Crystal record: LuHAt2 (P63/mmc)

This crystal was built from YHAt2 (P63/mmc; itself a constructed crystal) by replacing Y by Lu.

Method
The geometry is from HSE06+D3 (VASP, 520 eV cutoff) under symmetry constraints. Values from r2SCAN+D3(BJ) (our DFT code) and the machine-learned potential PET-MAD-S 1.6+D3(BJ) follow a separate relaxation.

Computing times, on virtual CPUs of a shared Intel Xeon server
Method | k-points | One run
HSE06+D3 (VASP) | 4×4×1 | not given
r2SCAN+D3(BJ) (our DFT code) | 8×8×2 | 1.7 min on 2 CPUs
r2SCAN+rVV10 (VASP) | 8×8×2 | not given
TASK (VASP) | 8×8×2 | not given
DSH (VASP) | 4×4×1 | not given
HSE06+BSE (VASP) | 7×7×2 | not given
PET-MAD-S 1.6+D3(BJ) | n/a | under 1 s on 1 CPU
One run is the wall time to compute the 8-atom cell from scratch, at fixed geometry with those k-points, plus any analysis of its bands, orbitals and charges, which differs between methods. One run of DSH (VASP) leaves out the run for its permittivity. Semilocal runs correct the energies, forces and stresses of HSE06+D3 (VASP) for a coarse k-mesh, and a single run's time leaves them out. The time of a method with +BSE in its name includes its semilocal bands and screening, but not the run whose gap it borrows.

Spin-orbit coupling splits the 6p bands of At by 2 eV or more, so the gaps, masses and densities of states of a method without it are rough. HSE06+D3 (VASP): In tests on layered crystals, this functional mostly had a layer's own lattice within 1%, but put the layers 2 to 3% too far apart. The HSE06+D3 k-mesh is coarse, which can put its gap about 0.05 eV off.

Structure
The crystal is hexagonal (P63/mmc). Its primitive cell in fractional coordinates:
a, b, c = 3.987, 3.987, 16.205 Å; α, β, γ = 90°, 90°, 120°
H 0.3333 0.6667 0.25
H 0.6667 0.3333 0.75
Lu 0 0 0.25
Lu 0 0 0.75
At 0.3333 0.6667 0.6163
At 0.6667 0.3333 0.3837
At 0.6667 0.3333 0.1163
At 0.3333 0.6667 0.8837

Stability
At 0 K, HSE06+D3 finds no imaginary vibration at the zone centre.

Properties
Property | Method and value
Band gap (eV) | HSE06+D3 gives 3.31, r2SCAN+D3(BJ) gives 2.82
Formation energy (eV/atom) | r2SCAN+D3(BJ) gives −1.265, PET-MAD-S 1.6+D3(BJ) gives −1.125
Volume per atom (Å³) | HSE06+D3 gives 27.89, r2SCAN+D3(BJ) gives 27.31, PET-MAD-S 1.6+D3(BJ) gives 26.84
Bulk modulus (GPa) | PET-MAD-S 1.6+D3(BJ) gives 34
Harmonic-mean electron mass (m_e) | r2SCAN+D3(BJ) gives 0.528
Harmonic-mean hole mass (m_e) | r2SCAN+D3(BJ) gives 0.95

In HSE06+D3 the gap is indirect. Excitons were added by the Bethe-Salpeter equation (HSE06+BSE, in VASP), on r2SCAN bands moved rigidly to the gap of HSE06+D3. The equation's k-mesh and limited bands can put its refractive index 5% off, or 10% near the absorption edge. HSE06's gap is often 1 to 3 eV too narrow in a wide-gap crystal, and about 1 eV in a thin film, which puts the excitons too low by as much, and an index up to 15% too high. In HSE06+BSE, the mean refractive index at 589 nm is 2.76.